Relaxed structures from a DFT study of interstitial F in amorphous In-Ga-Zn oxide (In:Ga:Zn = 1:2:1)

They can include metastable forms and reference structures, such as a clean host or a free molecule. Learned potentials proposed many of the starting structures, and made any amorphous part.

A periodic cell (FGa36In18O99Zn18, charge -1), relaxed in r2SCAN:
172
Lattice="12.8074 0 0 0 12.8074 0 0 0 12.8074" pbc="T T T"
O 2.67 11.729 0.11
O 11.518 10.171 0.242
O 10.217 0.017 0.276
O 4.021 8.42 0.281
O 8.611 2.506 0.401
Ga 1.292 5.715 0.356
Zn 5.834 9.417 0.504
Ga 8.454 12.169 0.59
In 4.692 6.139 0.671
O 6.896 6.538 0.739
O 8.59 10.31 0.744
O 5.605 11.369 0.724
O 2.662 1.825 0.768
Ga 11.049 5.676 0.812
O 0.422 12.681 0.815
O 11.157 7.582 0.984
O 5.685 1.552 1.222
O 1.074 9.204 1.271
Zn 11.846 1.192 1.504
O 12.719 5.358 1.54
O 2.665 6.184 1.494
In 4.237 2.972 1.601
Ga 2.052 0.385 1.742
O 9.612 5.05 1.77
Ga 9.246 3.216 1.973
In 12.521 10.852 1.976
O 5.283 4.705 2.094
Zn 8.112 6.313 2.139
O 7.911 12.767 2.215
O 6.498 8.992 2.277
Ga 8.212 9.541 2.395
In 2.533 8.025 2.49
In 5.749 12.539 2.533
O 10.756 2.394 2.655
O 3.515 12.593 2.723
O 9.047 7.927 2.831
Ga 10.877 7.866 2.823
O 11.369 12.434 2.923
O 0.857 1.214 3.056
O 8.009 2.992 3.297
O 11.485 9.5 3.339
Zn 9.491 12.633 3.348
Zn 0.411 5.677 3.387
O 3.351 9.701 3.378
O 3.33 2.831 3.482
O 1.026 11.408 3.545
O 4.513 7.123 3.557
Ga 5.527 5.492 3.691
O 8.92 10.623 3.774
O 7.368 5.77 3.929
Ga 1.57 2.663 3.954
O 0.224 3.889 4.044
O 11.607 6.662 3.996
In 5.251 9.075 4.002
Ga 2.817 11.373 3.959
O 5.836 1.079 4.233
O 6.08 11.026 4.157
Ga 11.437 2.965 4.265
O 1.681 6.914 4.295
Ga 12.695 12.72 4.319
Ga 7.506 1.711 4.564
Zn 8.343 4.25 4.758
Ga 10.565 10.131 4.82
O 8.974 0.686 5.022
O 10.265 4.18 5.064
Zn 3.387 6.332 5.102
O 11.964 1.46 5.247
In 4.069 1.721 5.175
O 4.665 4.848 5.16
Ga 7.652 10.415 5.208
Zn 7.892 7.014 5.319
O 6.873 8.635 5.386
O 3.589 12.334 5.414
Ga 10.952 5.804 5.528
O 11.473 11.569 5.539
O 1.966 2.147 5.668
O 7.264 3.049 5.923
In 0.574 7.669 6.048
O 1.495 9.576 5.98
O 9.626 6.928 6.119
O 9.233 9.777 6.109
Zn 5.184 11.48 6.08
O 11.704 8.994 6.221
O 4.511 9.591 6.226
O 0.941 12.335 6.158
O 7.029 11.511 6.538
In 10.494 0.549 6.6
O 12.4 5.912 6.619
Ga 0.065 10.685 6.628
Ga 0.678 1.385 6.831
O 3.879 7.135 6.812
O 6.922 6.063 6.866
O 4.555 2.544 7.035
In 5.686 4.313 6.953
Ga 10.087 8.455 7.039
F 12.706 3.317 7.125
Ga 2.939 9.032 7.147
Zn 2.676 12.263 7.164
In 5.836 8.035 7.251
O 9.701 2.193 7.746
Zn 7.766 2.346 7.675
Zn 2.888 3.116 7.886
O 1.709 7.725 7.944
O 12.164 0.79 7.962
O 1.978 4.797 7.997
O 9.655 12.072 8.05
O 2.184 1.229 8.069
Ga 7.849 11.904 8.073
Ga 0.14 4.873 8.189
Ga 3.137 6.232 8.339
O 2.649 10.561 8.273
O 4.683 12.238 8.25
Ga 7.904 5.934 8.543
O 12.666 10.407 8.537
O 4.687 5.158 8.629
O 7.478 7.816 8.627
O 7.269 3.997 8.656
O 9.739 5.526 8.676
Zn 10.298 3.655 8.837
O 10.125 8.618 8.841
O 4.689 8.857 8.841
O 7.484 0.79 8.861
Ga 4.423 10.669 9.171
Zn 9.517 0.879 9.294
O 12.482 6.182 9.403
In 3.694 0.841 9.521
O 7.108 10.944 9.482
O 12.111 3.498 9.637
Zn 12.474 1.415 9.708
Ga 11.297 9.83 9.67
Ga 1.348 10.78 9.705
O 3.469 2.873 10.003
O 3.02 6.729 10.142
In 1.074 7.532 10.122
In 8.077 9.222 10.07
In 10.587 6.736 10.22
O 2.348 12.226 10.303
Zn 6.663 12.665 10.421
O 9.313 2.834 10.518
Ga 7.795 3.821 10.469
O 7.828 5.668 10.538
In 4.772 4.453 10.616
O 10.792 0.661 10.695
O 11.913 8.486 10.85
O 1.862 9.376 10.809
O 9.983 10.581 10.78
In 4.437 8.185 10.875
O 4.474 10.428 10.995
O 12.759 11.495 11.014
O 4.966 0.44 11.16
O 0.882 1.494 11.202
O 6.392 3.16 11.427
O 9.085 7.822 11.429
Ga 12.091 3.873 11.468
O 5.342 6.299 11.458
O 6.556 8.661 11.538
Ga 11.071 11.83 11.712
In 2.334 2.841 11.796
O 11 5.356 11.821
Ga 7.246 6.904 11.799
Ga 1.253 12.588 11.841
O 1.005 4.403 11.914
O 7.698 0.335 12.002
Ga 9.956 1.794 12.027
O 0.87 7.205 12.233
Ga 4.407 11.849 12.224
Zn 9.841 9.231 12.522
O 3.838 4.194 12.582
Ga 6.877 1.888 12.72
O 11.438 2.662 12.722
Zn 2.477 9.712 12.663
Ga 12.537 8.552 12.751

A periodic cell (FGa36In18O99Zn18, charge -1), relaxed in HSE06:
172
Lattice="12.8074 0 0 0 12.8074 0 0 0 12.8074" pbc="T T T"
O 2.673 11.726 0.1
O 4.038 8.409 0.249
O 11.546 10.164 0.243
O 10.223 0.022 0.256
O 8.623 2.5 0.402
Ga 1.289 5.733 0.362
Zn 5.822 9.414 0.505
Ga 8.466 12.174 0.584
In 4.681 6.139 0.664
O 6.884 6.531 0.739
O 8.605 10.319 0.74
O 5.594 11.369 0.732
O 2.674 1.832 0.78
Ga 11.055 5.686 0.812
O 0.439 12.678 0.825
O 11.17 7.582 0.983
O 5.694 1.566 1.227
O 1.087 9.192 1.28
Zn 11.843 1.179 1.501
O 12.722 5.372 1.542
O 2.664 6.222 1.485
In 4.246 2.973 1.612
Ga 2.057 0.393 1.748
O 9.612 5.049 1.749
Ga 9.258 3.218 1.968
In 12.53 10.849 1.975
O 5.249 4.723 2.103
Zn 8.114 6.316 2.136
O 7.911 12.754 2.208
O 6.506 9.005 2.276
Ga 8.219 9.55 2.384
In 2.51 8.028 2.525
In 5.754 12.542 2.53
O 10.77 2.405 2.646
O 3.517 12.577 2.712
O 9.053 7.937 2.8
Ga 10.877 7.877 2.811
O 11.37 12.427 2.918
O 0.866 1.206 3.064
O 8.024 2.984 3.291
O 11.478 9.506 3.336
Zn 0.401 5.673 3.398
O 3.351 9.693 3.391
Zn 9.485 12.626 3.36
O 3.339 2.808 3.488
O 1.026 11.406 3.548
O 4.514 7.136 3.574
Ga 5.527 5.508 3.692
O 8.913 10.619 3.777
O 7.367 5.772 3.931
Ga 1.58 2.649 3.96
O 0.24 3.878 4.035
O 11.595 6.666 3.981
In 5.257 9.079 3.988
Ga 2.819 11.373 3.953
O 5.84 1.075 4.229
O 6.078 11.019 4.16
Ga 11.449 2.966 4.256
O 1.676 6.922 4.306
Ga 12.692 12.716 4.315
Ga 7.505 1.715 4.561
Zn 8.349 4.241 4.747
Ga 10.568 10.137 4.818
O 8.973 0.696 5.025
O 10.277 4.187 5.042
Zn 3.398 6.348 5.117
O 11.961 1.457 5.236
In 4.075 1.711 5.176
O 4.675 4.866 5.162
Ga 7.649 10.403 5.209
Zn 7.87 7.006 5.343
O 6.855 8.633 5.394
O 3.593 12.332 5.409
Ga 10.95 5.812 5.513
O 11.479 11.567 5.536
O 1.969 2.129 5.666
O 7.264 3.051 5.916
O 1.482 9.57 5.988
O 9.621 6.919 6.119
In 0.569 7.675 6.056
O 9.236 9.761 6.09
Zn 5.18 11.453 6.08
O 11.702 8.991 6.217
O 4.493 9.576 6.235
O 0.94 12.329 6.172
O 7.026 11.48 6.549
In 10.505 0.575 6.594
O 12.396 5.926 6.604
Ga 0.061 10.686 6.63
Ga 0.696 1.375 6.835
O 3.886 7.126 6.84
In 5.682 4.32 6.95
O 6.906 6.063 6.884
O 4.558 2.561 7.008
Ga 10.09 8.449 7.027
F 12.703 3.34 7.13
Ga 2.923 9.027 7.152
Zn 2.684 12.261 7.166
In 5.82 8.049 7.258
O 9.704 2.206 7.743
Zn 7.771 2.355 7.673
Zn 2.915 3.12 7.916
O 1.702 7.72 7.933
O 12.169 0.82 7.957
O 1.982 4.799 8.007
O 9.66 12.094 8.016
O 2.198 1.235 8.072
Ga 7.862 11.9 8.066
Ga 0.149 4.893 8.174
O 2.615 10.546 8.279
O 4.647 12.221 8.269
Ga 3.145 6.223 8.351
O 12.64 10.414 8.539
O 4.667 5.111 8.646
Ga 7.894 5.936 8.554
O 7.451 7.81 8.627
O 7.269 4 8.656
O 9.726 5.536 8.704
O 7.487 0.783 8.846
O 10.11 8.617 8.826
Zn 10.301 3.661 8.851
O 4.691 8.869 8.852
Ga 4.349 10.664 9.192
Zn 9.519 0.881 9.274
O 12.485 6.192 9.393
In 3.673 0.827 9.542
O 7.174 10.947 9.496
Zn 12.478 1.436 9.716
O 12.113 3.509 9.65
Ga 11.281 9.811 9.661
Ga 1.312 10.781 9.712
O 3.476 2.851 10.034
O 3.019 6.764 10.13
In 1.073 7.534 10.117
In 8.058 9.197 10.061
In 10.594 6.739 10.223
O 2.346 12.205 10.296
Zn 6.675 12.66 10.414
O 9.307 2.843 10.52
Ga 7.793 3.823 10.464
O 7.804 5.665 10.543
In 4.782 4.425 10.633
O 10.786 0.677 10.682
O 11.896 8.476 10.843
O 1.804 9.382 10.817
O 10.003 10.588 10.778
In 4.462 8.17 10.87
O 4.454 10.409 11.005
O 12.759 11.526 11.015
O 4.965 0.411 11.146
O 0.919 1.485 11.199
O 6.401 3.153 11.428
O 9.081 7.829 11.412
Ga 12.101 3.888 11.472
O 5.329 6.278 11.461
O 6.555 8.643 11.531
Ga 11.073 11.851 11.687
In 2.335 2.845 11.819
O 11.012 5.367 11.823
Ga 7.238 6.894 11.804
Ga 1.266 12.584 11.848
O 1.013 4.401 11.939
O 7.689 0.335 12.011
Ga 9.964 1.808 12.017
O 0.86 7.203 12.219
Ga 4.408 11.839 12.225
Zn 9.853 9.254 12.494
O 3.844 4.186 12.59
Ga 6.889 1.888 12.727
O 11.448 2.661 12.704
Ga 12.545 8.553 12.749
Zn 2.488 9.697 12.655

A periodic cell (Ga36In18O99Zn18), relaxed in r2SCAN:
171
Lattice="12.8074 0 0 0 12.8074 0 0 0 12.8074" pbc="T T T"
O 2.673 11.736 0.073
O 10.221 0.08 0.2
O 8.59 2.545 0.32
Ga 1.303 5.701 0.331
O 4.039 8.41 0.255
O 11.521 10.161 0.252
Zn 5.854 9.414 0.478
In 4.683 6.153 0.648
Ga 8.46 12.203 0.551
O 2.645 1.845 0.741
O 6.892 6.538 0.716
O 8.597 10.349 0.729
O 5.604 11.362 0.705
Ga 11.062 5.658 0.798
O 0.418 12.674 0.769
O 11.205 7.542 1.034
O 5.668 1.566 1.173
O 1.087 9.206 1.287
Zn 11.808 1.171 1.396
O 12.733 5.28 1.505
O 2.657 6.185 1.489
In 4.22 2.983 1.585
Ga 2.042 0.392 1.692
O 9.612 5.056 1.75
Ga 9.208 3.226 1.908
In 12.529 10.828 1.963
O 5.27 4.711 2.065
Zn 8.12 6.337 2.107
O 6.527 8.983 2.246
O 7.898 12.802 2.168
Ga 8.238 9.545 2.368
O 10.741 2.396 2.536
In 2.518 8.013 2.511
In 5.737 12.554 2.488
O 3.492 12.598 2.684
O 9.064 7.929 2.838
O 11.314 12.412 2.83
Ga 10.895 7.848 2.855
O 0.824 1.218 2.99
O 7.988 2.994 3.24
Zn 0.409 5.645 3.345
Zn 9.451 12.628 3.315
O 11.511 9.485 3.359
O 3.34 9.711 3.364
O 3.3 2.822 3.468
O 4.502 7.137 3.534
O 0.993 11.435 3.572
Ga 5.523 5.506 3.654
O 8.938 10.631 3.753
Ga 1.538 2.641 3.921
O 7.362 5.782 3.892
Ga 2.801 11.389 3.93
O 0.201 3.875 4.045
In 5.258 9.085 3.951
Ga 11.405 2.954 4.148
O 11.645 6.658 4.056
O 6.093 11.031 4.111
O 5.819 1.082 4.191
Ga 12.595 12.746 4.189
O 1.668 6.864 4.29
Ga 7.488 1.72 4.514
Zn 8.32 4.251 4.698
Ga 10.582 10.148 4.814
O 8.966 0.712 4.975
O 10.243 4.146 5.007
O 11.928 1.45 5.135
O 4.659 4.853 5.119
Zn 3.385 6.323 5.08
In 4.062 1.727 5.155
Ga 7.672 10.412 5.176
Zn 7.905 7.026 5.271
O 6.889 8.646 5.337
O 3.598 12.34 5.377
Ga 10.919 5.753 5.535
O 11.535 11.577 5.51
O 1.923 2.127 5.643
O 7.244 3.063 5.87
O 1.488 9.47 5.94
In 0.526 7.571 6.026
Zn 5.215 11.473 5.98
O 9.624 6.92 6.108
O 9.254 9.789 6.097
O 11.707 8.953 6.242
O 4.522 9.584 6.203
O 1.035 12.187 6.344
In 10.506 0.635 6.53
O 7.049 11.522 6.492
O 12.376 5.724 6.642
Ga 0.086 10.59 6.613
Ga 0.871 1.175 6.824
O 6.897 6.085 6.829
O 3.859 7.135 6.8
In 5.677 4.332 6.907
O 4.565 2.555 6.995
Ga 10.063 8.452 7.05
Ga 2.93 8.961 7.078
In 5.854 8.046 7.2
Zn 2.826 12.134 7.195
Zn 7.716 2.363 7.627
O 9.662 2.252 7.674
O 12.191 1.197 7.835
O 1.667 7.64 7.915
Zn 2.958 3.123 7.96
O 1.885 4.729 8.002
Ga 7.892 11.925 8.012
O 9.699 12.155 7.982
O 2.299 1.202 8.054
O 4.687 12.195 8.231
Ga 0.108 5.004 8.328
Ga 3.076 6.21 8.31
O 2.709 10.429 8.287
Ga 7.916 5.967 8.488
O 7.552 7.85 8.534
O 12.694 10.382 8.537
O 7.265 4.041 8.611
O 4.577 5.072 8.575
O 9.752 5.586 8.636
O 7.478 0.803 8.809
Zn 10.233 3.713 8.755
O 10.137 8.653 8.85
O 4.805 8.805 8.854
Ga 4.502 10.606 9.135
Zn 9.489 0.95 9.235
O 12.437 6.327 9.447
O 7.14 10.96 9.418
In 3.733 0.806 9.534
O 12.118 3.618 9.474
Zn 12.499 1.441 9.669
Ga 11.327 9.845 9.692
Ga 1.391 10.747 9.673
O 3.475 2.844 10.01
In 8.065 9.227 10.032
O 3.011 6.723 10.115
In 10.53 6.797 10.234
In 1.087 7.575 10.162
O 2.338 12.216 10.262
O 9.306 2.886 10.444
Ga 7.776 3.866 10.43
Zn 6.689 12.65 10.38
O 7.854 5.712 10.5
O 10.803 0.721 10.601
In 4.738 4.462 10.6
O 1.882 9.388 10.833
O 9.984 10.63 10.753
In 4.439 8.175 10.864
O 11.899 8.518 10.896
O 4.497 10.424 10.964
O 12.738 11.503 10.969
O 5.004 0.43 11.152
O 0.881 1.489 11.153
O 6.377 3.181 11.373
Ga 12.083 3.944 11.375
O 5.349 6.29 11.428
O 9.074 7.869 11.436
O 6.558 8.665 11.508
Ga 11.063 11.902 11.634
In 2.307 2.852 11.777
O 1.004 4.447 11.809
O 10.983 5.388 11.793
Ga 7.247 6.915 11.783
Ga 1.247 12.572 11.798
O 7.708 0.356 11.954
Ga 9.943 1.85 11.95
Ga 4.417 11.833 12.197
O 0.878 7.216 12.253
Zn 9.846 9.31 12.471
O 11.449 2.702 12.594
O 3.799 4.217 12.564
Ga 6.851 1.897 12.661
Zn 2.489 9.706 12.692
Ga 12.523 8.543 12.78
